Relaxed structures from a DFT study of CoCl adsorbed on Co/Si-terminated CoSi(100)

They can include metastable forms and reference structures, such as a clean host or a free molecule. Learned potentials proposed many of the starting structures, and made any amorphous part.

A slab (ClCo49Si48, net moment 1.8 μB), relaxed in rev-vdW-DF2 with the first 48 atoms held:
98
Lattice="12.4992 0 0 -3.1248 9.3744 0 0 0 22.5" pbc="T T F"
Co 0 2.219 6
Co 6.25 2.219 6
Co 3.125 5.344 6
Co 9.374 5.344 6
Co 0 8.469 6
Co 6.25 8.469 6
Si 0.983 0 6.055
Si 7.232 0 6.055
Si 4.107 3.125 6.055
Si 10.357 3.125 6.055
Si 0.983 6.25 6.055
Si 7.232 6.25 6.055
Si 4.687 0.58 6.874
Si 10.937 0.58 6.874
Co 2.468 1.562 6.929
Co 8.718 1.562 6.929
Si 1.562 3.704 6.874
Si 7.812 3.704 6.874
Co -0.657 4.687 6.929
Co 5.593 4.687 6.929
Si -1.562 6.829 6.874
Si 4.687 6.829 6.874
Co 2.468 7.812 6.929
Co 8.718 7.812 6.929
Co 4.687 2.468 8.21
Co 10.937 2.468 8.21
Co 1.562 5.593 8.21
Co 7.812 5.593 8.21
Co -1.562 8.718 8.21
Co 4.687 8.718 8.21
Si 0.58 1.562 8.264
Si 6.829 1.562 8.264
Si 3.704 4.687 8.264
Si 9.954 4.687 8.264
Si 0.58 7.812 8.264
Si 6.829 7.812 8.264
Co 5.344 0 9.139
Co 11.594 0 9.139
Si 3.125 0.983 9.084
Si 9.374 0.983 9.084
Co 2.219 3.125 9.139
Co 8.469 3.125 9.139
Si 0 4.107 9.084
Si 6.25 4.107 9.084
Co -0.906 6.25 9.139
Co 5.344 6.25 9.139
Si 3.125 7.232 9.084
Si 9.374 7.232 9.084
Co 0.008 2.214 10.425
Co 6.277 2.211 10.41
Co 3.132 5.335 10.435
Co 9.384 5.344 10.427
Co 0.011 8.476 10.432
Co 6.258 8.462 10.428
Si 0.982 0.007 10.502
Si 4.122 3.103 10.456
Si 10.357 3.123 10.492
Si 0.982 6.263 10.494
Si 7.233 6.253 10.491
Si 4.111 9.369 10.492
Si 4.697 0.565 11.29
Si 10.94 0.568 11.305
Co 8.741 1.537 11.308
Co 2.469 1.575 11.343
Si 1.552 3.69 11.315
Si 7.824 3.692 11.305
Co -0.653 4.672 11.297
Co 5.632 4.656 11.291
Si -1.564 6.832 11.304
Si 4.684 6.816 11.327
Co 2.486 7.788 11.334
Co 8.727 7.789 11.314
Co 4.753 2.467 12.568
Co 10.99 2.492 12.619
Si 3.748 4.574 12.632
Co 1.569 5.581 12.61
Co 7.841 5.612 12.612
Co -1.522 8.748 12.626
Co 4.73 8.741 12.612
Si 6.874 1.556 12.845
Si 9.972 4.687 12.841
Si 0.614 1.546 12.858
Si 0.613 7.803 12.866
Si 6.838 7.772 12.859
Co 5.323 0.004 13.407
Co 8.469 3.077 13.409
Si 0.024 4.092 13.447
Co -0.928 6.216 13.415
Co 8.448 9.324 13.409
Si 3.218 0.947 13.47
Si 9.465 0.943 13.472
Si 6.345 4.057 13.489
Co 5.299 6.161 13.464
Si 9.456 7.199 13.473
Co 2.208 3.066 13.555
Si 3.188 7.336 13.581
Co 3.237 5.363 14.595
Cl 2.427 3.684 15.76

A slab (ClCo49Si48, net moment 1.6 μB), relaxed in rev-vdW-DF2 with the first 48 atoms held:
98
Lattice="12.4992 0 0 -3.1248 9.3744 0 0 0 22.5" pbc="T T F"
Co 0 2.219 6
Co 6.25 2.219 6
Co 3.125 5.344 6
Co 9.374 5.344 6
Co 0 8.469 6
Co 6.25 8.469 6
Si 0.983 0 6.055
Si 7.232 0 6.055
Si 4.107 3.125 6.055
Si 10.357 3.125 6.055
Si 0.983 6.25 6.055
Si 7.232 6.25 6.055
Si 4.687 0.58 6.874
Si 10.937 0.58 6.874
Co 2.468 1.562 6.929
Co 8.718 1.562 6.929
Si 1.562 3.704 6.874
Si 7.812 3.704 6.874
Co -0.657 4.687 6.929
Co 5.593 4.687 6.929
Si -1.562 6.829 6.874
Si 4.687 6.829 6.874
Co 2.468 7.812 6.929
Co 8.718 7.812 6.929
Co 4.687 2.468 8.21
Co 10.937 2.468 8.21
Co 1.562 5.593 8.21
Co 7.812 5.593 8.21
Co -1.562 8.718 8.21
Co 4.687 8.718 8.21
Si 0.58 1.562 8.264
Si 6.829 1.562 8.264
Si 3.704 4.687 8.264
Si 9.954 4.687 8.264
Si 0.58 7.812 8.264
Si 6.829 7.812 8.264
Co 5.344 0 9.139
Co 11.594 0 9.139
Si 3.125 0.983 9.084
Si 9.374 0.983 9.084
Co 2.219 3.125 9.139
Co 8.469 3.125 9.139
Si 0 4.107 9.084
Si 6.25 4.107 9.084
Co -0.906 6.25 9.139
Co 5.344 6.25 9.139
Si 3.125 7.232 9.084
Si 9.374 7.232 9.084
Co 0.014 2.213 10.424
Co 6.266 2.229 10.429
Co 3.133 5.339 10.423
Co 9.399 5.341 10.422
Co 0.012 8.463 10.425
Co 6.258 8.463 10.425
Si 7.228 0.01 10.473
Si 4.108 3.129 10.499
Si 10.364 3.123 10.493
Si 0.982 6.243 10.495
Si 7.244 6.239 10.489
Si -2.142 9.367 10.5
Si 4.689 0.574 11.303
Si 10.954 0.575 11.301
Co 2.481 1.53 11.316
Co 8.734 1.547 11.298
Si 1.575 3.687 11.304
Si 7.831 3.702 11.299
Co -0.628 4.654 11.312
Co 5.602 4.687 11.333
Si -1.554 6.813 11.311
Si 4.682 6.803 11.33
Co 2.477 7.787 11.303
Co 8.748 7.785 11.319
Co 4.728 2.49 12.616
Co 10.979 2.47 12.611
Co 1.631 5.611 12.619
Co 7.894 5.597 12.606
Co -1.52 8.723 12.622
Co 4.692 8.752 12.575
Si 6.785 7.834 12.67
Si 6.862 1.548 12.845
Si 0.613 7.8 12.842
Si 0.597 1.515 12.865
Si 3.75 4.671 12.857
Si 10.007 4.665 12.851
Co 2.212 3.065 13.406
Co 8.47 3.075 13.409
Si 6.362 4.032 13.446
Co -0.876 6.184 13.407
Co 2.211 9.329 13.409
Si 3.217 0.936 13.474
Si 9.43 0.954 13.485
Si 0.106 4.052 13.466
Si 3.198 7.215 13.46
Co 8.403 9.302 13.467
Co 5.358 6.169 13.555
Si 9.54 7.169 13.565
Co 7.575 7.251 14.629
Cl 5.898 6.417 15.772

A slab (ClCo49Si48, net moment 1.8 μB), relaxed in rev-vdW-DF2 with the first 48 atoms held:
98
Lattice="12.4992 0 0 -3.1248 9.3744 0 0 0 22.5" pbc="T T F"
Co 0 2.219 6
Co 6.25 2.219 6
Co 3.125 5.344 6
Co 9.374 5.344 6
Co 0 8.469 6
Co 6.25 8.469 6
Si 0.983 0 6.055
Si 7.232 0 6.055
Si 4.107 3.125 6.055
Si 10.357 3.125 6.055
Si 0.983 6.25 6.055
Si 7.232 6.25 6.055
Si 4.687 0.58 6.874
Si 10.937 0.58 6.874
Co 2.468 1.562 6.929
Co 8.718 1.562 6.929
Si 1.562 3.704 6.874
Si 7.812 3.704 6.874
Co -0.657 4.687 6.929
Co 5.593 4.687 6.929
Si -1.562 6.829 6.874
Si 4.687 6.829 6.874
Co 2.468 7.812 6.929
Co 8.718 7.812 6.929
Co 4.687 2.468 8.21
Co 10.937 2.468 8.21
Co 1.562 5.593 8.21
Co 7.812 5.593 8.21
Co -1.562 8.718 8.21
Co 4.687 8.718 8.21
Si 0.58 1.562 8.264
Si 6.829 1.562 8.264
Si 3.704 4.687 8.264
Si 9.954 4.687 8.264
Si 0.58 7.812 8.264
Si 6.829 7.812 8.264
Co 5.344 0 9.139
Co 11.594 0 9.139
Si 3.125 0.983 9.084
Si 9.374 0.983 9.084
Co 2.219 3.125 9.139
Co 8.469 3.125 9.139
Si 0 4.107 9.084
Si 6.25 4.107 9.084
Co -0.906 6.25 9.139
Co 5.344 6.25 9.139
Si 3.125 7.232 9.084
Si 9.374 7.232 9.084
Co 0.028 2.212 10.41
Co 6.258 2.213 10.425
Co 3.135 5.345 10.427
Co 9.382 5.335 10.434
Co 0.008 8.462 10.427
Co 6.261 8.477 10.432
Si 7.232 0.007 10.503
Si 4.107 3.123 10.492
Si 10.373 3.104 10.456
Si 0.983 6.254 10.492
Si 7.232 6.262 10.494
Si -2.138 9.37 10.491
Si 4.69 0.567 11.306
Si 10.947 0.566 11.29
Co 2.492 1.538 11.308
Co 8.72 1.575 11.342
Si 1.575 3.692 11.306
Si 7.801 3.69 11.315
Co -0.617 4.657 11.291
Co 5.597 4.672 11.297
Si -1.565 6.816 11.326
Si 4.686 6.832 11.305
Co 2.478 7.79 11.315
Co 8.736 7.788 11.333
Co 4.741 2.492 12.619
Co 11.004 2.468 12.568
Si 9.996 4.576 12.63
Co 1.593 5.611 12.612
Co 7.818 5.581 12.61
Co -1.518 8.74 12.611
Co 4.729 8.749 12.626
Si 0.625 1.556 12.845
Si 3.722 4.687 12.843
Si 6.864 1.547 12.857
Si 0.59 7.771 12.86
Si 6.863 7.804 12.867
Co 11.575 0.004 13.408
Co 2.22 3.077 13.41
Si 6.273 4.091 13.449
Co 5.322 6.216 13.415
Co 2.2 9.325 13.411
Si 3.217 0.943 13.474
Si 9.468 0.947 13.469
Si 0.097 4.058 13.489
Co -0.95 6.161 13.463
Si 3.208 7.201 13.474
Co 8.459 3.067 13.554
Si 9.439 7.338 13.577
Co 9.486 5.368 14.594
Cl 8.681 3.693 15.76
